Relaxed structures: P42/mnm MgF2(100) on Pm-3m TlBr(110)

8 cells of MgF2(100) on 5 of TlBr(110), with [021] along [1-1-2]; the film is strained by +2.3% and −2.8% in the plane and +0.1% along its normal. The learned potential PET-MAD placed the film on the substrate, for up to three pairs of terminations. DFT then relaxed up to 6 Å on each side of the interface, with the rest of the substrate held and the rest of the film rigid, and the same atoms of each slab alone.

The interface (35 Br, 128 F, 64 Mg and 35 Tl atoms), relaxed in r2SCAN+rVV10:
262
Lattice="-7.9045 5.5893 0 -3.9523 -11.1787 0 0 0 51.2" pbc="T T F"
Br -5.946 -8.376 6.711
Tl -7.921 -5.595 6.705
Tl -3.969 -5.595 6.705
Br -9.898 -2.787 6.711
Br -5.946 -2.787 6.711
Br -1.994 -2.787 6.711
Tl -7.921 -0.006 6.705
Tl -3.969 -0.005 6.705
Tl -0.016 -0.005 6.705
Br -5.946 2.802 6.711
Br -9.891 -5.585 9.448
Br -5.939 -5.585 9.448
Br -1.987 -5.585 9.448
Br -5.939 0.004 9.448
Br -1.987 0.004 9.448
Tl -3.958 -8.381 9.456
Tl -7.91 -2.792 9.456
Tl -3.958 -2.792 9.456
Tl -7.91 2.797 9.456
Tl -3.958 2.797 9.456
Br -5.928 -8.384 12.328
Tl -7.904 -5.589 12.328
Tl -3.952 -5.589 12.328
Br -9.881 -2.795 12.328
Br -5.928 -2.795 12.328
Br -1.976 -2.795 12.328
Tl -7.904 0 12.328
Tl -3.952 0 12.328
Tl 0 0 12.328
Br -5.928 2.795 12.328
Tl -3.952 -8.384 15.123
Br -9.881 -5.589 15.123
Br -5.928 -5.589 15.123
Br -1.976 -5.589 15.123
Tl -7.904 -2.795 15.123
Tl -3.952 -2.795 15.123
Br -5.928 0 15.123
Br -1.976 0 15.123
Tl -7.904 2.795 15.123
Tl -3.952 2.795 15.123
Br -5.928 -8.384 17.917
Tl -7.904 -5.589 17.917
Tl -3.952 -5.589 17.917
Br -9.881 -2.795 17.917
Br -5.928 -2.795 17.917
Br -1.976 -2.795 17.917
Tl -7.904 0 17.917
Tl -3.952 0 17.917
Tl 0 0 17.917
Br -5.928 2.795 17.917
Tl -8.006 -2.801 20.691
Tl -3.826 -2.839 20.697
Br -9.839 -0.027 20.668
Tl -7.842 2.772 20.726
Tl -4.003 -8.32 20.833
Tl -7.886 -8.226 20.79
Br -9.947 -5.526 20.751
Br -5.881 -0.159 20.823
Br -1.978 0.009 20.79
Br -5.958 -5.448 20.908
Br -5.897 2.753 23.311
Br -1.887 -2.863 23.392
Tl -3.891 0.108 23.446
Br -6.027 -8.429 23.486
Br -9.825 -2.792 23.537
Tl -7.816 0.123 23.535
Tl -3.848 -5.603 23.569
Tl -0.023 -0.024 23.551
Tl -7.962 -5.405 23.796
Br -5.699 -3.293 24.878
F -7.94 -1.194 26.125
F -9.762 -6.866 26.209
F -2.265 0.04 26.177
F -6.763 1.396 26.242
F -3.958 -5.699 26.342
F -8.66 -4.243 26.286
F -4.916 -8.458 26.456
F -2.856 -2.848 26.488
Mg -4.296 -3.946 27.091
Mg -8.754 -2.559 27.168
Mg -6.782 3.022 27.217
Mg -6.211 -9.568 27.261
Mg -5.181 -6.793 27.299
Mg -9.774 -5.349 27.34
Mg -3.246 -1.196 27.274
Mg -7.835 0.259 27.328
F -6.794 -7.811 28.016
F -5.782 -5.051 28.022
F -4.786 -2.199 28.045
F -10.248 -3.596 28.103
F -3.797 0.573 28.071
F -8.268 2.003 28.133
F -7.299 4.747 28.134
F -9.246 -0.864 28.179
F -7.443 -2.932 28.599
F -5.474 2.655 28.63
F -5.002 -9.946 28.739
F -8.455 -5.74 28.689
F -3.072 -4.346 28.705
F -2.031 -1.487 28.747
F -6.474 -0.141 28.655
F -4.026 -7.126 28.79
Mg -8.022 -7.442 29.549
Mg -7.026 -4.638 29.518
Mg -6.047 -1.853 29.532
Mg -5.069 0.948 29.546
Mg -3.585 -8.833 29.598
Mg -2.615 -6.025 29.604
Mg -1.666 -3.237 29.56
Mg -0.619 -0.459 29.629
F -6.626 -6.345 30.432
F -5.654 -3.549 30.438
F -4.663 -0.75 30.446
F -3.67 2.04 30.44
F -11.073 -4.946 30.471
F -10.11 -2.148 30.499
F -9.119 0.665 30.473
F -8.143 3.425 30.49
F -4.92 -8.442 30.999
F -9.364 -7.041 30.965
F -3.929 -5.636 31.013
F -8.37 -4.24 30.957
F -2.957 -2.838 30.987
F -7.388 -1.446 30.957
F -1.948 -0.048 31.013
F -6.395 1.35 30.966
Mg -5.313 -6.737 31.886
Mg -9.759 -5.34 31.886
Mg -4.325 -3.943 31.886
Mg -8.771 -2.545 31.886
Mg -3.337 -1.148 31.886
Mg -7.783 0.249 31.886
Mg -2.349 1.647 31.886
Mg -6.795 3.044 31.886
F -6.688 -7.844 32.793
F -5.7 -5.049 32.793
F -10.146 -3.652 32.793
F -4.712 -2.254 32.793
F -9.158 -0.857 32.793
F -3.723 0.54 32.793
F -8.17 1.938 32.793
F -7.182 4.732 32.793
F -4.956 -9.937 33.273
F -3.968 -7.143 33.273
F -8.414 -5.745 33.273
F -2.98 -4.348 33.273
F -7.426 -2.95 33.273
F -1.992 -1.553 33.273
F -6.438 -0.156 33.273
F -5.45 2.639 33.273
Mg -3.583 -8.832 34.181
Mg -8.03 -7.434 34.181
Mg -2.595 -6.037 34.181
Mg -7.042 -4.64 34.181
Mg -1.607 -3.242 34.181
Mg -6.054 -1.845 34.181
Mg -0.619 -0.448 34.181
Mg -5.066 0.95 34.181
F -6.656 -6.329 35.09
F -11.103 -4.931 35.09
F -5.668 -3.534 35.09
F -10.115 -2.137 35.09
F -4.68 -0.739 35.09
F -9.127 0.658 35.09
F -3.692 2.055 35.09
F -8.139 3.453 35.09
F -4.93 -8.425 35.566
F -9.376 -7.028 35.566
F -3.942 -5.631 35.566
F -8.388 -4.233 35.566
F -2.954 -2.836 35.566
F -7.4 -1.439 35.566
F -1.966 -0.041 35.566
F -6.412 1.356 35.566
Mg -5.313 -6.737 36.477
Mg -9.759 -5.34 36.477
Mg -4.325 -3.943 36.477
Mg -8.771 -2.545 36.477
Mg -3.337 -1.148 36.477
Mg -7.783 0.249 36.477
Mg -2.349 1.647 36.477
Mg -6.795 3.044 36.477
F -6.688 -7.844 37.384
F -5.7 -5.049 37.384
F -10.146 -3.652 37.384
F -4.712 -2.254 37.384
F -9.158 -0.857 37.384
F -3.723 0.54 37.384
F -8.17 1.938 37.384
F -7.182 4.732 37.384
F -4.956 -9.937 37.864
F -3.968 -7.143 37.864
F -8.414 -5.745 37.864
F -2.98 -4.348 37.864
F -7.426 -2.95 37.864
F -1.992 -1.553 37.864
F -6.438 -0.156 37.864
F -5.45 2.639 37.864
Mg -3.583 -8.832 38.772
Mg -8.03 -7.434 38.772
Mg -2.595 -6.037 38.772
Mg -7.042 -4.64 38.772
Mg -1.607 -3.242 38.772
Mg -6.054 -1.845 38.772
Mg -0.619 -0.448 38.772
Mg -5.066 0.95 38.772
F -6.651 -6.335 39.68
F -11.097 -4.937 39.68
F -5.663 -3.54 39.68
F -10.109 -2.143 39.68
F -4.675 -0.745 39.68
F -9.121 0.652 39.68
F -3.687 2.049 39.68
F -8.133 3.447 39.68
F -4.915 -8.433 40.186
F -9.361 -7.035 40.186
F -3.927 -5.638 40.186
F -8.373 -4.241 40.186
F -2.938 -2.843 40.186
F -7.385 -1.446 40.186
F -1.95 -0.049 40.186
F -6.397 1.348 40.186
Mg -5.315 -6.734 41.081
Mg -9.761 -5.337 41.081
Mg -4.327 -3.939 41.081
Mg -8.773 -2.542 41.081
Mg -3.339 -1.145 41.081
Mg -7.785 0.253 41.081
Mg -2.351 1.65 41.081
Mg -6.797 3.047 41.081
F -6.721 -7.825 41.969
F -5.733 -5.03 41.969
F -10.179 -3.633 41.969
F -4.745 -2.235 41.969
F -9.191 -0.838 41.969
F -3.757 0.559 41.969
F -8.203 1.957 41.969
F -7.215 4.751 41.969
F -5.055 -9.906 42.56
F -4.067 -7.112 42.56
F -8.513 -5.715 42.56
F -3.079 -4.317 42.56
F -7.525 -2.92 42.56
F -2.091 -1.522 42.56
F -6.537 -0.125 42.56
F -5.549 2.67 42.56
Mg -3.537 -8.858 43.409
Mg -7.983 -7.461 43.409
Mg -2.549 -6.064 43.409
Mg -6.995 -4.666 43.409
Mg -1.561 -3.269 43.409
Mg -6.007 -1.872 43.409
Mg -0.573 -0.474 43.409
Mg -5.019 0.923 43.409
F -6.934 -6.258 44.418
F -11.38 -4.861 44.418
F -5.946 -3.463 44.418
F -10.392 -2.066 44.418
F -4.957 -0.669 44.418
F -9.404 0.729 44.418
F -3.969 2.126 44.418
F -8.416 3.523 44.418

The strained slab of P42/mnm MgF2(100) alone (128 F and 64 Mg atoms), relaxed in r2SCAN+rVV10:
192
Lattice="-7.9045 5.5893 0 -3.9523 -11.1787 0 0 0 32" pbc="T T F"
F -5.169 -8.355 6.935
F -9.616 -6.958 6.935
F -4.181 -5.561 6.935
F -8.627 -4.163 6.935
F -3.193 -2.766 6.935
F -7.64 -1.369 6.935
F -2.205 0.028 6.935
F -6.651 1.426 6.935
Mg -6.245 -9.55 7.916
Mg -5.257 -6.755 7.916
Mg -9.704 -5.358 7.916
Mg -4.269 -3.961 7.916
Mg -8.716 -2.563 7.916
Mg -3.281 -1.166 7.916
Mg -7.728 0.232 7.916
Mg -6.739 3.026 7.916
F -6.781 -7.804 8.759
F -5.793 -5.01 8.759
F -10.239 -3.612 8.759
F -4.805 -2.215 8.759
F -9.251 -0.818 8.759
F -3.817 0.58 8.759
F -8.263 1.977 8.759
F -7.275 4.772 8.759
F -4.99 -9.914 9.364
F -4.002 -7.119 9.364
F -8.448 -5.722 9.364
F -3.014 -4.325 9.364
F -7.46 -2.927 9.364
F -2.026 -1.53 9.364
F -6.472 -0.133 9.364
F -5.484 2.662 9.364
Mg -3.58 -8.826 10.238
Mg -8.027 -7.429 10.238
Mg -2.592 -6.032 10.238
Mg -7.038 -4.635 10.238
Mg -1.604 -3.237 10.238
Mg -6.05 -1.84 10.238
Mg -0.616 -0.443 10.238
Mg -5.062 0.955 10.238
F -6.635 -6.334 11.139
F -11.082 -4.937 11.139
F -5.647 -3.539 11.139
F -10.094 -2.142 11.139
F -4.659 -0.745 11.139
F -9.105 0.653 11.139
F -3.671 2.05 11.139
F -8.117 3.447 11.139
F -4.909 -8.427 11.653
F -9.356 -7.03 11.653
F -3.921 -5.633 11.653
F -8.368 -4.235 11.653
F -2.933 -2.838 11.653
F -7.38 -1.441 11.653
F -1.945 -0.043 11.653
F -6.391 1.354 11.653
Mg -5.303 -6.732 12.557
Mg -9.75 -5.334 12.557
Mg -4.315 -3.937 12.557
Mg -8.761 -2.54 12.557
Mg -3.327 -1.142 12.557
Mg -7.774 0.255 12.557
Mg -2.339 1.652 12.557
Mg -6.785 3.05 12.557
F -6.678 -7.838 13.464
F -5.69 -5.043 13.464
F -10.136 -3.646 13.464
F -4.702 -2.249 13.464
F -9.148 -0.851 13.464
F -3.714 0.546 13.464
F -8.16 1.943 13.464
F -7.172 4.738 13.464
F -4.946 -9.931 13.944
F -3.958 -7.137 13.944
F -8.405 -5.739 13.944
F -2.97 -4.342 13.944
F -7.417 -2.945 13.944
F -1.982 -1.548 13.944
F -6.429 -0.15 13.944
F -5.441 2.644 13.944
Mg -3.574 -8.826 14.852
Mg -8.02 -7.429 14.852
Mg -2.586 -6.031 14.852
Mg -7.032 -4.634 14.852
Mg -1.598 -3.237 14.852
Mg -6.044 -1.839 14.852
Mg -0.61 -0.442 14.852
Mg -5.056 0.955 14.852
F -6.647 -6.323 15.761
F -11.093 -4.926 15.761
F -5.659 -3.528 15.761
F -10.105 -2.131 15.761
F -4.671 -0.734 15.761
F -9.117 0.664 15.761
F -3.683 2.061 15.761
F -8.129 3.458 15.761
F -4.92 -8.42 16.237
F -9.367 -7.022 16.237
F -3.933 -5.625 16.237
F -8.379 -4.228 16.237
F -2.944 -2.83 16.237
F -7.391 -1.433 16.237
F -1.956 -0.036 16.237
F -6.403 1.362 16.237
Mg -5.303 -6.732 17.148
Mg -9.75 -5.334 17.148
Mg -4.315 -3.937 17.148
Mg -8.761 -2.54 17.148
Mg -3.327 -1.142 17.148
Mg -7.774 0.255 17.148
Mg -2.339 1.652 17.148
Mg -6.785 3.05 17.148
F -6.678 -7.838 18.055
F -5.69 -5.043 18.055
F -10.136 -3.646 18.055
F -4.702 -2.249 18.055
F -9.148 -0.851 18.055
F -3.714 0.546 18.055
F -8.16 1.943 18.055
F -7.172 4.738 18.055
F -4.946 -9.931 18.535
F -3.958 -7.137 18.535
F -8.405 -5.739 18.535
F -2.97 -4.342 18.535
F -7.417 -2.945 18.535
F -1.982 -1.548 18.535
F -6.429 -0.15 18.535
F -5.441 2.644 18.535
Mg -3.574 -8.826 19.443
Mg -8.02 -7.429 19.443
Mg -2.586 -6.031 19.443
Mg -7.032 -4.634 19.443
Mg -1.598 -3.237 19.443
Mg -6.044 -1.839 19.443
Mg -0.61 -0.442 19.443
Mg -5.056 0.955 19.443
F -6.641 -6.329 20.351
F -11.088 -4.932 20.351
F -5.654 -3.534 20.351
F -10.1 -2.137 20.351
F -4.665 -0.74 20.351
F -9.112 0.658 20.351
F -3.677 2.055 20.351
F -8.124 3.452 20.351
F -4.905 -8.427 20.857
F -9.351 -7.03 20.857
F -3.917 -5.632 20.857
F -8.364 -4.235 20.857
F -2.929 -2.838 20.857
F -7.375 -1.44 20.857
F -1.941 -0.043 20.857
F -6.387 1.354 20.857
Mg -5.306 -6.728 21.752
Mg -9.752 -5.331 21.752
Mg -4.318 -3.934 21.752
Mg -8.764 -2.536 21.752
Mg -3.33 -1.139 21.752
Mg -7.776 0.258 21.752
Mg -2.342 1.656 21.752
Mg -6.788 3.053 21.752
F -6.711 -7.819 22.64
F -5.723 -5.024 22.64
F -10.17 -3.627 22.64
F -4.735 -2.23 22.64
F -9.181 -0.832 22.64
F -3.747 0.565 22.64
F -8.194 1.962 22.64
F -7.205 4.757 22.64
F -5.045 -9.901 23.232
F -4.057 -7.106 23.232
F -8.504 -5.709 23.232
F -3.069 -4.311 23.232
F -7.516 -2.914 23.232
F -2.081 -1.517 23.232
F -6.528 -0.119 23.232
F -5.54 2.675 23.232
Mg -3.528 -8.852 24.08
Mg -7.974 -7.455 24.08
Mg -2.54 -6.058 24.08
Mg -6.986 -4.66 24.08
Mg -1.552 -3.263 24.08
Mg -5.998 -1.866 24.08
Mg -0.564 -0.469 24.08
Mg -5.01 0.929 24.08
F -6.924 -6.252 25.089
F -11.37 -4.855 25.089
F -5.936 -3.457 25.089
F -10.382 -2.06 25.089
F -4.948 -0.663 25.089
F -9.394 0.735 25.089
F -3.96 2.132 25.089
F -8.406 3.529 25.089
